Relaxed structures: P-3m1 ZrSe2(0001) on P63/m Si3N4(0001)

4 cells of ZrSe2(0001) on 1 of Si3N4(0001), with [2-1-10] along [11-20]; the film is strained by +0.1% and +0.1% in the plane and +0.4% along its normal. The learned potential PET-MAD placed the film on the substrate, for up to three pairs of terminations. DFT then relaxed up to 6 Å on each side of the interface, with the rest of the substrate held and the rest of the film rigid, and the same atoms of each slab alone.

The interface (52 N, 32 Se, 39 Si and 16 Zr atoms), relaxed in r2SCAN+rVV10:
139
Lattice="7.5971 0 0 -3.7985 6.5793 0 0 0 56" pbc="T T F"
N -0.004 4.39 7.123
N 5.223 0.261 7.316
N 1.411 1.934 7.323
N 4.756 4.396 7.32
Si 0.042 2.711 7.589
Si -1.481 5.187 7.592
Si 1.431 5.266 7.586
Si 5.189 1.179 8.721
Si 2.226 1.498 8.722
Si 3.978 3.906 8.723
N 3.799 2.194 8.779
N -1.04 2.274 8.819
N 2.345 4.546 8.82
N -1.315 6.343 8.822
N 5.251 0.237 10.242
N 1.377 1.915 10.242
N -0.002 4.386 10.24
N 4.764 4.431 10.243
Si -0.185 2.654 10.293
Si 1.59 5.095 10.295
Si -1.41 5.412 10.296
Si 5.178 1.157 11.705
Si 2.211 1.518 11.704
N -1.023 2.185 11.719
N 3.799 2.193 11.709
Si 4.006 3.905 11.705
N 2.416 4.599 11.719
N -1.394 6.373 11.72
N 5.205 0.201 13.161
N 1.37 1.972 13.161
Si -0.215 2.672 13.161
N 0 4.386 13.161
N 4.821 4.407 13.161
Si 1.592 5.057 13.161
Si -1.377 5.43 13.161
Si 5.176 1.149 14.612
Si 2.206 1.522 14.612
N -1.022 2.172 14.612
N 3.799 2.193 14.612
Si 4.014 3.907 14.612
N 2.428 4.608 14.612
N -1.406 6.378 14.612
N 5.205 0.201 16.063
N 1.37 1.972 16.063
Si -0.215 2.672 16.063
N 0 4.386 16.063
N 4.821 4.407 16.063
Si 1.592 5.057 16.063
Si -1.377 5.43 16.063
Si 5.176 1.149 17.515
Si 2.206 1.522 17.515
N -1.022 2.172 17.515
N 3.799 2.193 17.515
Si 4.014 3.907 17.515
N 2.428 4.608 17.515
N -1.406 6.378 17.515
N 5.205 0.201 18.966
N 1.37 1.972 18.966
Si -0.215 2.672 18.966
N 0 4.386 18.966
N 4.821 4.407 18.966
Si 1.592 5.057 18.966
Si -1.377 5.43 18.966
Si 5.182 1.158 20.421
Si 2.21 1.512 20.421
N -1.018 2.184 20.418
N 3.799 2.193 20.405
Si 4.003 3.909 20.421
N 2.415 4.606 20.418
N -1.397 6.368 20.418
N 5.238 0.235 21.874
N 1.384 1.925 21.874
Si -0.179 2.659 21.857
N 0 4.386 21.887
N 4.774 4.418 21.874
Si 1.586 5.095 21.858
Si -1.406 5.405 21.858
N -1.002 2.229 23.335
N 3.798 2.193 23.304
N 2.37 4.598 23.337
N -1.368 6.332 23.336
Si 5.193 1.188 23.373
Si 2.231 1.487 23.373
Si 3.972 3.904 23.373
Si 0.015 2.678 24.64
Si -1.487 5.228 24.643
Si 1.474 5.254 24.644
N 5.168 0.281 24.775
N 1.458 1.964 24.775
N 4.771 4.335 24.775
N 0.001 4.386 24.947
Se -0.086 2.182 27.312
Se 3.806 2.191 27.312
Se 1.963 5.402 27.308
Se -1.852 5.568 27.309
Zr 3.822 0.031 28.891
Zr 1.927 3.255 28.89
Zr 5.67 3.284 28.892
Zr -3.792 6.575 28.881
Se 1.907 1.065 30.447
Se 5.733 1.102 30.446
Se 0.011 4.382 30.419
Se 3.789 4.399 30.446
Se 0.014 2.186 33.477
Se 3.812 2.186 33.477
Se -1.885 5.476 33.477
Se 1.913 5.476 33.477
Zr -1.885 3.283 35.045
Zr 1.913 3.283 35.045
Zr -3.785 6.572 35.045
Zr 0.014 6.572 35.045
Se 1.913 1.09 36.613
Se 5.712 1.09 36.613
Se 0.014 4.379 36.613
Se 3.812 4.379 36.613
Se 0.014 2.186 39.697
Se 3.812 2.186 39.697
Se -1.885 5.476 39.697
Se 1.913 5.476 39.697
Zr -1.885 3.283 41.265
Zr 1.913 3.283 41.265
Zr -3.785 6.572 41.265
Zr 0.014 6.572 41.265
Se 1.913 1.09 42.832
Se 5.712 1.09 42.832
Se 0.014 4.379 42.832
Se 3.812 4.379 42.832
Se 0.013 2.188 45.86
Se 3.812 2.188 45.86
Se -1.886 5.478 45.86
Se 1.912 5.478 45.86
Zr -1.89 3.274 47.416
Zr 1.909 3.274 47.416
Zr -3.789 6.564 47.416
Zr 0.009 6.564 47.416
Se 1.915 1.089 48.977
Se 5.713 1.089 48.977
Se 0.016 4.379 48.977
Se 3.814 4.379 48.977

The strained slab of P-3m1 ZrSe2(0001) alone (32 Se and 16 Zr atoms), relaxed in r2SCAN+rVV10:
48
Lattice="7.5971 0 0 -3.7985 6.5793 0 0 0 35.84" pbc="T T F"
Se 0.008 2.189 7.106
Se 3.807 2.189 7.106
Se -1.891 5.479 7.106
Se 1.908 5.479 7.106
Zr -1.891 3.285 8.667
Zr 1.908 3.285 8.667
Zr -3.79 6.574 8.667
Zr 0.009 6.574 8.667
Se 1.909 1.093 10.224
Se 5.707 1.093 10.224
Se 0.009 4.383 10.224
Se 3.808 4.383 10.224
Se 0.016 2.182 13.234
Se 3.815 2.182 13.234
Se -1.883 5.471 13.234
Se 1.916 5.471 13.234
Zr -1.883 3.278 14.802
Zr 1.916 3.278 14.802
Zr -3.782 6.568 14.802
Zr 0.016 6.568 14.802
Se 1.916 1.085 16.37
Se 5.714 1.085 16.37
Se 0.016 4.375 16.37
Se 3.815 4.375 16.37
Se 0.016 2.182 19.454
Se 3.815 2.182 19.454
Se -1.883 5.471 19.454
Se 1.916 5.471 19.454
Zr -1.883 3.278 21.022
Zr 1.916 3.278 21.022
Zr -3.782 6.568 21.022
Zr 0.016 6.568 21.022
Se 1.916 1.085 22.589
Se 5.714 1.085 22.589
Se 0.016 4.375 22.589
Se 3.815 4.375 22.589
Se 0.015 2.183 25.617
Se 3.814 2.183 25.617
Se -1.884 5.473 25.617
Se 1.915 5.473 25.617
Zr -1.888 3.27 27.173
Zr 1.911 3.27 27.173
Zr -3.787 6.559 27.173
Zr 0.012 6.559 27.173
Se 1.917 1.085 28.734
Se 5.716 1.085 28.734
Se 0.018 4.374 28.734
Se 3.817 4.374 28.734
